Relaxed structures: Fm-3m Rb2PtCl6(110) on Fm-3m TmN(100)

1 cell of Rb2PtCl6(110) on 6 of TmN(100), with [1-10] along [011]; the film is strained by +3.0% and −2.9% in the plane and −0.1% along its normal. The learned potential PET-MAD placed the film on the substrate, for up to three pairs of terminations. DFT then relaxed up to 6 Å on each side of the interface, with the rest of the substrate held and the rest of the film rigid, and the same atoms of each slab alone.

The interface (36 Cl, 60 N, 6 Pt, 12 Rb and 60 Tm atoms), relaxed in r2SCAN+rVV10:
174
Lattice="6.755 0 0 0 10.1324 0 0 0 60.48" pbc="T T F"
Tm 1.689 1.687 7.792
Tm 5.066 1.687 7.792
N 3.374 3.375 7.844
N 6.752 3.375 7.844
Tm 1.689 5.064 7.792
Tm 5.066 5.064 7.792
N 3.374 6.753 7.844
N 6.752 6.753 7.844
Tm 1.689 8.442 7.792
Tm 5.066 8.442 7.792
N 3.374 10.13 7.844
N 6.752 10.13 7.844
Tm 0.001 -0.001 10.213
Tm 3.379 -0.001 10.213
N 1.686 1.689 10.194
N 5.063 1.689 10.194
Tm 0.001 3.377 10.213
Tm 3.379 3.377 10.213
N 1.686 5.067 10.194
N 5.063 5.067 10.194
Tm 0.001 6.754 10.213
Tm 3.379 6.754 10.213
N 1.686 8.444 10.194
N 5.063 8.444 10.194
N 0 0 12.704
N 3.377 0 12.704
Tm 1.689 1.689 12.704
Tm 5.066 1.689 12.704
N 0 3.378 12.704
N 3.377 3.378 12.704
Tm 1.689 5.066 12.704
Tm 5.066 5.066 12.704
N 0 6.755 12.704
N 3.377 6.755 12.704
Tm 1.689 8.444 12.704
Tm 5.066 8.444 12.704
Tm 0 0 15.093
Tm 3.377 0 15.093
N 1.689 1.689 15.093
N 5.066 1.689 15.093
Tm 0 3.378 15.093
Tm 3.377 3.378 15.093
N 1.689 5.066 15.093
N 5.066 5.066 15.093
Tm 0 6.755 15.093
Tm 3.377 6.755 15.093
N 1.689 8.444 15.093
N 5.066 8.444 15.093
N 0 0 17.481
N 3.377 0 17.481
Tm 1.689 1.689 17.481
Tm 5.066 1.689 17.481
N 0 3.378 17.481
N 3.377 3.378 17.481
Tm 1.689 5.066 17.481
Tm 5.066 5.066 17.481
N 0 6.755 17.481
N 3.377 6.755 17.481
Tm 1.689 8.444 17.481
Tm 5.066 8.444 17.481
Tm 0 0 19.869
Tm 3.377 0 19.869
N 1.689 1.689 19.869
N 5.066 1.689 19.869
Tm 0 3.378 19.869
Tm 3.377 3.378 19.869
N 1.689 5.066 19.869
N 5.066 5.066 19.869
Tm 0 6.755 19.869
Tm 3.377 6.755 19.869
N 1.689 8.444 19.869
N 5.066 8.444 19.869
N 0 0 22.257
N 3.377 0 22.257
Tm 1.689 1.689 22.257
Tm 5.066 1.689 22.257
N 0 3.378 22.257
N 3.377 3.378 22.257
Tm 1.689 5.066 22.257
Tm 5.066 5.066 22.257
N 0 6.755 22.257
N 3.377 6.755 22.257
Tm 1.689 8.444 22.257
Tm 5.066 8.444 22.257
Tm 0 0 24.646
Tm 3.377 0 24.646
N 1.689 1.689 24.646
N 5.066 1.689 24.646
Tm 0 3.378 24.646
Tm 3.377 3.378 24.646
N 1.689 5.066 24.646
N 5.066 5.066 24.646
Tm 0 6.755 24.646
Tm 3.377 6.755 24.646
N 1.689 8.444 24.646
N 5.066 8.444 24.646
N 0.008 0.008 27.04
N 3.37 0.008 27.04
Tm 5.066 1.681 27.041
Tm 5.066 5.077 27.041
N 0.007 6.75 27.041
N 3.37 6.75 27.041
Tm 1.689 8.446 27.032
Tm 5.066 8.446 27.022
Tm 1.689 1.677 27.051
N 0.001 3.379 27.065
N 3.376 3.379 27.065
Tm 1.689 5.08 27.052
N 5.066 8.444 29.222
N 5.066 1.686 29.329
N 5.066 5.074 29.332
N 1.688 8.445 29.286
N 1.688 1.686 29.364
Tm 3.382 3.38 29.373
Tm 6.751 3.38 29.373
N 1.688 5.075 29.363
Tm 3.399 6.776 29.411
Tm 6.734 6.776 29.411
Tm 3.399 10.119 29.414
Tm 6.734 10.119 29.414
Cl 0.063 8.494 31.872
Cl 3.312 8.494 31.872
Cl 5.065 0.758 33.403
Cl 5.065 6.191 33.52
Pt 5.065 8.541 33.495
Rb 1.687 0.873 33.767
Rb 1.687 6.114 33.809
Cl 3.423 8.582 35.203
Cl 6.706 8.581 35.203
Cl 0.044 3.488 35.323
Cl 3.329 3.487 35.324
Cl 1.685 1.142 37.033
Pt 1.686 3.491 37.004
Cl 1.687 5.842 37.042
Rb 5.063 0.934 37.05
Rb 5.064 6.061 37.057
Cl 0.05 3.494 38.662
Cl 3.321 3.491 38.663
Cl 3.428 8.56 38.82
Cl 6.7 8.559 38.82
Cl 5.065 0.766 40.48
Rb 1.684 0.972 40.477
Rb 1.688 6.014 40.481
Cl 5.062 6.22 40.478
Pt 5.063 8.559 40.478
Cl 3.428 8.56 42.137
Cl 6.698 8.558 42.137
Cl 0.05 3.494 42.294
Cl 3.322 3.492 42.294
Rb 5.065 0.948 43.955
Cl 1.684 1.154 43.952
Pt 1.686 3.493 43.952
Cl 1.687 5.833 43.955
Rb 5.062 6.038 43.951
Cl 0.05 3.494 45.611
Cl 3.321 3.491 45.612
Cl 3.428 8.56 45.768
Cl 6.7 8.559 45.769
Cl 5.063 0.763 47.421
Rb 1.684 0.989 47.397
Rb 1.69 5.997 47.401
Cl 5.064 6.228 47.415
Pt 5.065 8.56 47.436
Cl 3.435 8.555 49.115
Cl 6.689 8.558 49.119
Cl 0.057 3.494 49.163
Cl 3.32 3.494 49.17
Rb 5.067 1.132 50.774
Cl 1.687 1.155 50.84
Cl 1.686 5.835 50.85
Rb 5.063 5.854 50.77
Pt 1.686 3.495 50.851
Cl 0.037 3.489 52.487
Cl 3.326 3.491 52.496

The strained slab of Fm-3m Rb2PtCl6(110) alone (36 Cl, 6 Pt and 12 Rb atoms), relaxed in r2SCAN+rVV10:
54
Lattice="6.755 0 0 0 10.1324 0 0 0 33.6" pbc="T T F"
Cl 3.418 8.573 6.539
Cl 6.704 8.572 6.538
Rb 1.686 0.795 8.237
Cl 5.062 0.777 8.183
Rb 1.685 6.22 8.237
Cl 5.062 6.238 8.189
Pt 5.062 8.574 8.171
Cl 0.056 3.508 9.912
Cl 3.311 3.507 9.913
Cl 3.43 8.576 9.855
Cl 6.695 8.575 9.854
Rb 5.062 0.952 11.605
Cl 1.683 1.175 11.599
Pt 1.683 3.507 11.583
Cl 1.684 5.84 11.599
Rb 5.062 6.066 11.608
Cl 0.048 3.509 13.246
Cl 3.318 3.507 13.247
Cl 3.425 8.575 13.403
Cl 6.697 8.573 13.404
Cl 5.062 0.781 15.064
Rb 1.682 0.987 15.061
Rb 1.685 6.029 15.065
Cl 5.059 6.235 15.061
Pt 5.061 8.574 15.062
Cl 3.425 8.575 16.721
Cl 6.696 8.573 16.721
Cl 0.048 3.509 16.878
Cl 3.32 3.507 16.878
Rb 5.062 0.963 18.539
Cl 1.682 1.169 18.536
Pt 1.683 3.508 18.536
Cl 1.685 5.848 18.539
Rb 5.059 6.053 18.535
Cl 0.048 3.509 20.195
Cl 3.318 3.507 20.195
Cl 3.425 8.575 20.352
Cl 6.697 8.573 20.352
Cl 5.06 0.778 22.004
Rb 1.682 1.004 21.981
Rb 1.687 6.012 21.985
Cl 5.061 6.243 21.998
Pt 5.062 8.575 22.019
Cl 0.054 3.509 23.746
Cl 3.432 8.57 23.699
Cl 6.687 8.573 23.703
Cl 3.317 3.509 23.754
Rb 5.064 1.147 25.358
Cl 1.684 1.17 25.423
Pt 1.684 3.51 25.435
Cl 1.683 5.85 25.433
Rb 5.06 5.869 25.354
Cl 0.035 3.503 27.071
Cl 3.324 3.506 27.08
